Relaxed surfaces of AgAl2O4 (P21/m)

Miller indices refer to the conventional cell with roughly a = 18.2 Å, b = 2.9 Å, c = 5.7 Å, beta = 96.8°. A slab's termination, or an adsorbate's site, needn't be the most stable one. Unless it was free, the lattice is the bulk crystal's, which may come from another functional.

A (100) slab (4 Ag, 8 Al and 16 O atoms), relaxed in PBEsol:
28
Lattice="2.9422 0 0 0 5.6491 0 0 0 31.463" pbc="T T F"
O 2.207 3.277 7.277
Ag 0.736 2.315 8.219
Ag 2.207 5.013 8.335
O 2.207 1.262 9.091
O 0.736 0.058 10.977
O 0.736 2.596 10.954
Al 2.207 1.333 11.089
Al 0.736 4.143 11.842
O 2.207 4.125 12.819
O 2.207 1.351 12.954
Al 0.736 1.319 13.928
Al 2.207 4.228 14.685
O 0.736 5.404 14.742
O 0.736 2.869 14.849
O 2.207 4.044 16.614
O 2.207 1.509 16.721
Al 0.736 2.685 16.778
Al 2.207 5.594 17.535
O 0.736 5.563 18.509
O 0.736 2.789 18.644
Al 2.207 2.77 19.621
Al 0.736 5.58 20.374
O 2.207 1.206 20.486
O 2.207 4.317 20.509
O 0.736 0.002 22.372
Ag 0.736 1.9 23.128
Ag 2.207 4.598 23.244
O 0.736 3.636 24.186

A (201) slab (12 Ag, 24 Al and 48 O atoms), relaxed in PBEsol:
84
Lattice="2.9422 0 0 0 22.611 0 0 0 27.0082" pbc="T T F"
O 2.207 13.191 7.27
O 2.207 5.994 7.364
O 0.736 21.416 7.439
Ag 0.736 11.817 7.473
O 2.207 10.513 7.593
Al 0.736 6.729 7.895
O 0.736 3.671 8
Al 2.207 22.168 7.966
O 2.207 1.281 8.159
O 0.736 8.442 8.185
O 2.207 19.108 8.168
Al 2.207 4.504 8.648
Ag 0.736 14.439 8.584
Al 0.736 19.954 8.719
Al 0.736 2.127 8.955
Al 2.207 9.286 9.028
O 0.736 5.702 9.515
O 2.207 21.223 9.618
O 0.736 16.068 9.805
Ag 2.207 17.432 9.842
O 2.207 3.133 10.016
O 0.736 10.223 10.004
O 0.736 0.794 10.298
O 2.207 7.854 10.279
Ag 2.207 12.645 10.303
O 0.736 18.79 10.303
Al 0.736 7.011 10.735
Al 2.207 22.58 10.789
Al 2.207 3.169 11.783
Al 0.736 10.238 11.786
O 2.207 14.019 12.114
Ag 0.736 19.075 12.32
O 0.736 2.401 12.408
O 2.207 9.457 12.366
O 0.736 11.885 12.431
Ag 0.736 15.374 12.373
O 2.207 4.821 12.451
O 0.736 7.109 12.525
O 2.207 0.03 12.565
O 2.207 16.742 12.647
Al 0.736 0.854 13.505
Al 0.736 5.449 13.46
Al 2.207 8.033 13.549
Al 2.207 12.628 13.504
O 0.736 13.451 14.443
O 0.736 19.351 14.361
O 2.207 6.373 14.483
O 2.207 1.597 14.577
O 0.736 4.025 14.642
O 0.736 8.661 14.557
O 2.207 11.081 14.6
Ag 2.207 20.718 14.635
Ag 2.207 17.018 14.688
O 0.736 22.074 14.894
Al 2.207 3.244 15.222
Al 0.736 10.313 15.225
Al 0.736 13.513 16.219
Al 2.207 6.47 16.273
Ag 0.736 0.837 16.705
O 0.736 5.628 16.729
O 2.207 12.688 16.71
O 2.207 17.303 16.705
O 2.207 3.258 17.004
O 0.736 10.349 16.993
Ag 0.736 18.66 17.166
O 2.207 20.025 17.204
O 0.736 14.87 17.39
O 2.207 7.78 17.494
Al 0.736 4.195 17.98
Al 2.207 11.355 18.054
Al 2.207 16.139 18.289
Al 0.736 8.978 18.361
Ag 2.207 21.654 18.424
O 2.207 5.04 18.823
O 0.736 12.201 18.849
O 0.736 16.984 18.84
O 2.207 9.811 19.009
Al 0.736 13.925 19.042
Al 2.207 6.752 19.114
O 0.736 2.969 19.416
Ag 2.207 1.664 19.535
O 0.736 7.488 19.644
O 2.207 14.677 19.57
O 0.736 0.291 19.738

A (101) slab (12 Ag, 24 Al and 48 O atoms), relaxed in PBEsol with the first 34 atoms held:
84
Lattice="2.9422 0 0 0 19.7674 0 0 0 29.7872" pbc="T T F"
O 2.207 6.196 11.859
Al 0.736 5.289 12.216
O 0.736 8.527 12.208
Al 2.207 1.434 12.386
O 2.207 17.963 12.394
O 0.736 0.527 12.742
O 0.736 14.255 13.273
Ag 2.207 11.98 13.384
O 2.207 2.801 13.499
Al 0.736 18.591 13.502
Ag 2.207 15.566 13.728
O 0.736 5.059 14.004
Al 0.736 8.325 13.98
O 0.736 16.795 14.346
O 2.207 7.419 14.35
Al 0.736 3.215 14.601
O 2.207 18.996 14.712
O 0.736 9.735 15.075
Al 2.207 5.748 15.186
O 0.736 1.545 15.437
O 2.207 11.936 15.441
Al 2.207 0.639 15.807
O 2.207 3.905 15.783
Ag 0.736 13.165 16.06
O 0.736 6.163 16.288
Al 2.207 10.14 16.285
Ag 0.736 16.751 16.403
O 2.207 14.476 16.515
O 2.207 8.436 17.045
Al 0.736 7.53 17.402
O 0.736 10.768 17.394
O 2.207 0.436 17.579
Al 2.207 3.675 17.571
O 0.736 2.768 17.928
O 0.736 17.866 7.161
O 2.207 15.496 7.263
O 0.736 12.159 7.399
Al 2.207 18.485 7.838
Ag 2.207 10.556 8.139
Al 0.736 16.148 8.054
Ag 2.207 13.376 8.167
O 2.207 0.356 8.397
O 2.207 5.121 8.729
O 0.736 2.709 8.771
O 0.736 14.478 9.14
O 2.207 17.135 9.228
Al 0.736 1 9.367
Al 0.736 5.72 9.42
Al 2.207 3.373 9.599
O 0.736 7.365 9.988
O 2.207 9.625 10.142
O 0.736 19.139 10.323
O 2.207 1.743 10.637
O 0.736 4.293 10.733
Al 2.207 18.247 10.656
Ag 0.736 10.846 10.811
Al 2.207 7.925 11.088
Ag 0.736 14.33 11.18
O 2.207 12.145 11.318
O 0.736 16.587 18.469
Ag 2.207 14.401 18.607
Al 0.736 1.039 18.699
Ag 2.207 17.885 18.976
O 2.207 4.67 19.055
Al 0.736 10.484 19.132
O 0.736 7.22 19.15
O 2.207 9.592 19.464
O 0.736 19.107 19.646
O 2.207 1.599 19.8
Al 0.736 5.591 20.189
Al 2.207 3.243 20.367
Al 2.207 7.963 20.42
O 0.736 11.596 20.56
O 2.207 14.253 20.647
O 2.207 6.255 21.016
O 0.736 3.843 21.059
O 0.736 8.608 21.39
Ag 0.736 15.355 21.621
Ag 0.736 18.175 21.648
Al 2.207 12.584 21.733
Al 0.736 10.246 21.949
O 2.207 16.573 22.388
O 0.736 13.235 22.524
O 2.207 10.865 22.626

A (101) slab (16 Ag, 32 Al and 64 O atoms), relaxed in PBEsol with the first 32 atoms held:
112
Lattice="2.9422 0 0 0 19.7674 0 0 0 34.9728" pbc="T T F"
Al 0.736 3.215 14.601
O 2.207 18.996 14.712
O 0.736 9.735 15.075
Al 2.207 5.748 15.186
O 0.736 1.545 15.437
O 2.207 11.936 15.441
Al 2.207 0.639 15.807
O 2.207 3.905 15.783
Ag 0.736 13.165 16.06
O 0.736 6.163 16.288
Al 2.207 10.14 16.285
Ag 0.736 16.751 16.403
O 2.207 14.476 16.515
O 2.207 8.436 17.045
Al 0.736 7.53 17.402
O 0.736 10.768 17.394
O 2.207 0.436 17.579
Al 2.207 3.675 17.571
O 0.736 2.768 17.928
O 0.736 16.496 18.458
Ag 2.207 14.221 18.57
Al 0.736 1.065 18.688
O 2.207 5.042 18.685
Ag 2.207 17.807 18.913
O 0.736 7.3 19.19
Al 0.736 10.566 19.165
O 2.207 9.66 19.536
O 0.736 19.036 19.532
Al 0.736 5.456 19.787
O 2.207 1.469 19.898
O 0.736 11.976 20.26
Al 2.207 7.989 20.372
O 2.207 15.534 7.213
O 0.736 17.902 7.154
O 0.736 12.157 7.334
Al 2.207 18.512 7.841
Al 0.736 16.176 8.013
Ag 2.207 10.573 8.134
Ag 2.207 13.386 8.078
O 2.207 0.378 8.409
O 2.207 5.145 8.737
O 0.736 2.732 8.801
O 0.736 14.482 9.049
O 2.207 17.145 9.213
Al 0.736 1.017 9.385
Al 0.736 5.737 9.433
Al 2.207 3.396 9.627
O 0.736 7.37 10.035
O 2.207 9.625 10.128
O 0.736 19.14 10.334
O 2.207 1.741 10.645
Al 2.207 18.241 10.662
O 0.736 4.339 10.75
Ag 0.736 10.846 10.796
Al 2.207 7.942 11.125
Ag 0.736 14.322 11.078
O 2.207 12.141 11.302
O 2.207 6.237 11.945
Al 0.736 5.328 12.248
O 0.736 8.591 12.229
Al 2.207 1.411 12.389
O 2.207 17.932 12.4
O 0.736 0.514 12.782
O 0.736 14.241 13.145
Ag 2.207 11.94 13.371
O 2.207 2.835 13.453
Al 0.736 18.56 13.534
Ag 2.207 15.534 13.665
O 0.736 5.047 14.012
Al 0.736 8.336 13.991
O 0.736 16.756 14.341
O 2.207 7.418 14.357
O 0.736 3.787 20.616
O 2.207 14.216 20.631
Al 2.207 2.868 20.982
O 2.207 6.158 20.961
Ag 0.736 15.438 21.308
Al 2.207 12.412 21.439
O 0.736 8.369 21.519
Ag 0.736 19.032 21.602
O 2.207 16.731 21.828
O 2.207 10.69 22.191
Al 0.736 9.794 22.584
O 0.736 13.04 22.573
O 2.207 2.614 22.744
Al 2.207 5.876 22.725
O 0.736 4.968 23.027
O 0.736 18.831 23.671
Al 0.736 3.262 23.847
Ag 2.207 16.65 23.895
Ag 2.207 0.359 24.177
O 2.207 6.866 24.223
O 0.736 9.463 24.327
Al 0.736 12.731 24.31
O 2.207 11.832 24.639
O 0.736 1.58 24.845
O 2.207 3.835 24.938
Al 0.736 7.808 25.345
Al 2.207 5.468 25.54
Al 2.207 10.188 25.588
O 0.736 13.827 25.759
O 2.207 16.49 25.924
O 0.736 6.059 26.235
O 2.207 8.472 26.171
O 0.736 10.827 26.564
Ag 0.736 0.631 26.839
Ag 0.736 17.586 26.895
Al 2.207 14.796 26.96
Al 0.736 12.46 27.132
O 2.207 18.815 27.639
O 2.207 13.07 27.819
O 0.736 15.438 27.76

A (110) slab (16 Ag, 32 Al and 64 O atoms), relaxed in PBEsol:
112
Lattice="5.6491 0 0 -2.1924 18.3825 0 0 0 26.0855" pbc="T T F"
O 1.237 4.309 7.225
O 2.809 17.977 7.407
O 0.685 13.433 7.46
Ag 0.667 6.132 7.623
O -0.213 16.789 7.839
Al 0.172 14.972 7.97
O 3.363 8.822 8.11
Al 0.064 1.017 8.15
Ag -0.514 9.751 8.192
O 1.28 10.727 8.19
Al 1.462 17.325 8.241
O 1.671 1.951 8.403
O 4.621 2.284 8.476
Al 1.839 3.783 8.827
Al 1.182 12.41 8.758
O 1.647 15.585 8.846
O 2.273 5.788 8.914
O 0.249 7.719 8.971
O -1.292 14.821 8.982
Ag 4.032 6.796 9.104
Al -1.3 16.615 9.422
Ag 2.357 9.708 9.528
O 0.649 0.057 9.695
O 1.374 18.333 9.732
Al 2.206 1.054 9.813
O 2.548 12.677 9.946
Al 4.778 3.031 10.009
O -0.008 12.552 10.128
Al -1.526 13.495 10.149
O 3.154 3.717 10.162
O 0.658 3.901 10.254
Ag 1.175 6.599 10.45
Al 1.424 15.648 10.602
O -0.161 16.376 10.83
O 2.982 16.501 10.807
O 3.329 8.63 10.959
Al 4.903 0.016 11.109
Ag -0.508 9.612 11.116
O 1.368 10.504 11.153
O 2.042 1.724 11.411
O 4.893 1.834 11.354
Al 1.338 12.455 11.552
Al 2.015 3.582 11.691
O -1.514 14.191 11.791
O 1.382 14.335 11.775
O 2.155 5.504 11.917
Ag 4.047 6.348 12.017
O 0.206 7.37 12.124
Al -1.396 16.031 12.178
O -1.606 17.992 12.524
O 1.493 18.096 12.499
Ag 2.354 9.392 12.569
Al 2.125 0.524 12.681
O 2.655 12.127 12.926
Al 4.903 2.563 12.983
O 0.117 12.157 12.976
O 3.34 3.401 13.11
Al -1.446 12.994 13.103
O 0.801 3.43 13.16
Al 1.332 15.034 13.405
Ag 1.102 6.165 13.517
O -0.229 15.843 13.587
O 2.871 15.948 13.561
Al 2.66 17.909 13.908
O 3.251 8.187 13.962
Ag -0.59 9.209 14.068
O 1.301 10.053 14.168
O 2.074 1.222 14.31
O 4.971 1.366 14.295
Al 1.441 11.975 14.395
Al 2.119 3.102 14.534
O -1.436 13.723 14.731
O 1.415 13.833 14.675
O 2.089 5.053 14.932
Ag 3.964 5.945 14.97
Al -1.446 15.541 14.976
O 0.127 6.927 15.127
O -1.718 17.438 15.279
O 1.425 17.563 15.256
Al -0.16 18.292 15.483
Ag 2.282 8.959 15.636
O 2.799 11.656 15.831
Al 4.983 2.062 15.936
O 0.303 11.84 15.924
O 3.465 3.005 15.958
O 0.908 2.88 16.139
Al -1.321 12.526 16.077
Al 1.25 14.504 16.273
O 2.808 15.501 16.391
O -0.11 15.606 16.353
Ag 1.099 5.849 16.557
Al 2.564 17.325 16.663
Ag -0.576 8.761 16.981
O 4.748 0.737 17.103
O 3.208 7.838 17.114
O 1.184 9.769 17.171
O -0.383 18.355 17.239
Al 2.275 3.147 17.328
Al 1.617 11.774 17.259
O -1.164 13.273 17.61
O 1.786 13.607 17.683
Al -0.198 16.615 17.845
O 2.177 4.83 17.895
Ag 3.971 5.806 17.894
Al 3.392 14.54 17.935
O 0.093 6.735 17.976
Al 3.284 0.585 18.116
O 1.477 17.151 18.247
Ag 2.79 9.425 18.462
O 2.772 2.124 18.626
O -1.545 15.963 18.679
O 2.22 11.248 18.86
